Relaxed structures from a DFT study of SiBrI adsorbed on Si-terminated hexagonal MoSi2(10-11)

They can include metastable forms and reference structures, such as a clean host or a free molecule. Learned potentials proposed many of the starting structures, and made any amorphous part.

A slab (BrIMo18Si43), relaxed in rev-vdW-DF2 with the first 27 atoms held:
63
Lattice="10.3614 0 0 -1.1248 10.3002 0 0 0 22.5" pbc="T T F"
Si 4.466 0.665 6
Si 9.451 2.389 6.018
Si 7.545 4.098 6
Si 2.169 5.822 6.018
Si 0.262 7.532 6
Si 5.248 9.255 6.018
Si 1.502 1.751 6.596
Si 4.58 5.184 6.596
Si 7.659 8.617 6.596
Si 7.383 1.099 7.139
Mo 5.476 2.832 7.148
Si 0.1 4.532 7.139
Mo 8.555 6.265 7.148
Si 3.179 7.965 7.139
Mo 1.273 9.699 7.148
Mo 9.818 0.487 7.717
Mo 2.536 3.92 7.717
Mo 5.614 7.354 7.717
Si 3.408 1.566 8.296
Mo 8.417 3.292 8.287
Si 6.487 4.999 8.296
Mo 1.134 6.726 8.287
Si -0.796 8.433 8.296
Mo 4.213 10.159 8.287
Si 0.491 2.657 8.839
Si 3.57 6.09 8.839
Si 6.649 9.524 8.839
Si 1.393 0.367 9.361
Si 6.358 2.098 9.413
Si 4.458 3.807 9.374
Si 9.441 5.542 9.419
Si 7.542 7.239 9.371
Si 2.17 8.97 9.427
Si 8.755 1.478 10.037
Si 1.486 4.909 10.083
Si 4.569 8.338 10.077
Mo 2.353 2.537 10.531
Mo 5.419 5.986 10.473
Mo 8.494 9.429 10.484
Si 7.348 4.274 10.588
Si 0.062 7.686 10.565
Si 4.256 0.852 10.697
Mo 6.722 0.197 11.107
Mo 9.765 3.638 11.122
Mo 2.501 7.047 11.203
Mo 5.336 3.081 11.642
Mo 8.333 6.497 11.606
Mo 1 9.876 11.58
Si 0.231 1.289 11.82
Si 3.384 4.674 11.85
Si 6.457 8.159 11.851
Si 7.725 2.374 12.205
Si 0.353 5.86 12.247
Si 3.395 9.235 12.272
Si 8.744 0.032 12.849
Si 1.335 3.521 12.801
Si 6.332 5.213 12.831
Si 4.59 6.866 12.819
Si 9.347 8.578 12.824
Si 2.442 1.482 13.098
Si 4.55 2.282 13.861
I 4.112 10.149 14.805
Br 4.484 3.379 15.835

A slab (BrIMo18Si43), relaxed in rev-vdW-DF2 with the first 27 atoms held:
63
Lattice="10.3614 0 0 -1.1248 10.3002 0 0 0 22.5" pbc="T T F"
Si 4.466 0.665 6
Si 9.451 2.389 6.018
Si 7.545 4.098 6
Si 2.169 5.822 6.018
Si 0.262 7.532 6
Si 5.248 9.255 6.018
Si 1.502 1.751 6.596
Si 4.58 5.184 6.596
Si 7.659 8.617 6.596
Si 7.383 1.099 7.139
Mo 5.476 2.832 7.148
Si 0.1 4.532 7.139
Mo 8.555 6.265 7.148
Si 3.179 7.965 7.139
Mo 1.273 9.699 7.148
Mo 9.818 0.487 7.717
Mo 2.536 3.92 7.717
Mo 5.614 7.354 7.717
Si 3.408 1.566 8.296
Mo 8.417 3.292 8.287
Si 6.487 4.999 8.296
Mo 1.134 6.726 8.287
Si -0.796 8.433 8.296
Mo 4.213 10.159 8.287
Si 0.491 2.657 8.839
Si 3.57 6.09 8.839
Si 6.649 9.524 8.839
Si 1.393 0.369 9.372
Si 6.364 2.095 9.421
Si 4.462 3.817 9.365
Si 9.438 5.538 9.424
Si 7.545 7.24 9.371
Si 2.167 8.97 9.419
Si 8.763 1.479 10.056
Si 1.481 4.905 10.079
Si 4.564 8.344 10.078
Mo 2.364 2.544 10.518
Mo 5.422 5.994 10.47
Mo 8.499 9.429 10.482
Si 4.259 0.853 10.648
Si 7.343 4.273 10.598
Si 0.058 7.687 10.571
Mo 6.703 0.191 11.135
Mo 9.77 3.626 11.139
Mo 2.493 7.052 11.176
Mo 8.333 6.495 11.609
Mo 1.024 9.876 11.601
Mo 5.3 3.092 11.651
Si 0.26 1.275 11.847
Si 3.377 4.706 11.839
Si 6.471 8.158 11.847
Si 7.702 2.371 12.215
Si 0.359 5.85 12.244
Si 3.441 9.235 12.213
Si 1.372 3.514 12.801
Si 6.313 5.238 12.837
Si 4.564 6.898 12.821
Si 9.351 8.592 12.825
Si 8.743 0.034 12.858
Si 2.632 1.531 13.04
Si 4.672 2.409 13.986
Br 5.585 0.629 15.109
I 4.105 3.969 15.85

A slab (BrIMo18Si43), relaxed in rev-vdW-DF2 with the first 27 atoms held:
63
Lattice="10.3614 0 0 -1.1248 10.3002 0 0 0 22.5" pbc="T T F"
Si 4.466 0.665 6
Si 9.451 2.389 6.018
Si 7.545 4.098 6
Si 2.169 5.822 6.018
Si 0.262 7.532 6
Si 5.248 9.255 6.018
Si 1.502 1.751 6.596
Si 4.58 5.184 6.596
Si 7.659 8.617 6.596
Si 7.383 1.099 7.139
Mo 5.476 2.832 7.148
Si 0.1 4.532 7.139
Mo 8.555 6.265 7.148
Si 3.179 7.965 7.139
Mo 1.273 9.699 7.148
Mo 9.818 0.487 7.717
Mo 2.536 3.92 7.717
Mo 5.614 7.354 7.717
Si 3.408 1.566 8.296
Mo 8.417 3.292 8.287
Si 6.487 4.999 8.296
Mo 1.134 6.726 8.287
Si -0.796 8.433 8.296
Mo 4.213 10.159 8.287
Si 0.491 2.657 8.839
Si 3.57 6.09 8.839
Si 6.649 9.524 8.839
Si 1.407 0.355 9.345
Si 6.363 2.104 9.417
Si 4.477 3.803 9.359
Si 9.417 5.554 9.433
Si 7.542 7.236 9.397
Si 2.169 8.958 9.412
Si 1.455 4.913 10.04
Si 8.74 1.489 10.093
Si 4.567 8.331 10.064
Mo 2.329 2.558 10.507
Mo 5.45 5.966 10.517
Mo 8.506 9.444 10.476
Si 4.276 0.814 10.562
Si 0.073 7.693 10.598
Si 7.35 4.259 10.666
Mo 9.801 3.629 11.115
Mo 2.513 7.063 11.138
Mo 6.718 0.163 11.166
Mo 5.204 3.029 11.608
Mo 1.083 9.894 11.595
Si 0.363 1.206 11.683
Mo 8.414 6.528 11.662
Si 3.3 4.712 11.752
Si 6.431 8.1 11.807
Si 0.468 5.819 12.239
Si 3.473 9.295 12.239
Si 7.51 2.33 12.285
Si 3.207 1.699 12.826
Si 4.458 6.975 12.833
Si -0.936 8.662 12.822
Si 1.46 3.479 12.889
Si 7.578 10.244 12.861
Si 5.57 4.959 13.022
Si 9.538 2.316 13.456
Br 7.596 5.618 14.107
I 9.606 2.557 15.925

A slab (BrIMo18Si43), relaxed in rev-vdW-DF2 with the first 27 atoms held:
63
Lattice="10.3614 0 0 -1.1248 10.3002 0 0 0 22.5" pbc="T T F"
Si 4.466 0.665 6
Si 9.451 2.389 6.018
Si 7.545 4.098 6
Si 2.169 5.822 6.018
Si 0.262 7.532 6
Si 5.248 9.255 6.018
Si 1.502 1.751 6.596
Si 4.58 5.184 6.596
Si 7.659 8.617 6.596
Si 7.383 1.099 7.139
Mo 5.476 2.832 7.148
Si 0.1 4.532 7.139
Mo 8.555 6.265 7.148
Si 3.179 7.965 7.139
Mo 1.273 9.699 7.148
Mo 9.818 0.487 7.717
Mo 2.536 3.92 7.717
Mo 5.614 7.354 7.717
Si 3.408 1.566 8.296
Mo 8.417 3.292 8.287
Si 6.487 4.999 8.296
Mo 1.134 6.726 8.287
Si -0.796 8.433 8.296
Mo 4.213 10.159 8.287
Si 0.491 2.657 8.839
Si 3.57 6.09 8.839
Si 6.649 9.524 8.839
Si 1.393 0.374 9.37
Si 6.381 2.097 9.425
Si 4.452 3.8 9.36
Si 9.436 5.528 9.423
Si 7.552 7.234 9.369
Si 2.162 8.973 9.418
Si 8.786 1.469 10.059
Si 1.479 4.909 10.074
Si 4.568 8.333 10.074
Mo 2.352 2.557 10.484
Mo 5.428 5.965 10.522
Mo 8.505 9.418 10.474
Si 4.287 0.839 10.576
Si 7.343 4.264 10.648
Si 0.075 7.702 10.575
Mo 6.714 0.178 11.182
Mo 9.787 3.62 11.159
Mo 2.491 7.072 11.166
Mo 5.228 3.037 11.644
Mo 8.358 6.501 11.608
Mo 1.059 9.915 11.607
Si 0.295 1.267 11.849
Si 3.354 4.722 11.823
Si 6.496 8.16 11.812
Si 7.669 2.333 12.246
Si 0.38 5.839 12.228
Si 3.463 9.293 12.231
Si 3.125 1.696 12.819
Si 1.495 3.477 12.836
Si 4.465 6.969 12.802
Si 9.418 8.603 12.817
Si 7.677 10.292 12.847
Si 6.386 5.56 12.951
Si 5.508 3.579 14.005
I 7.639 2.688 15.18
Br 4.184 4.052 15.766
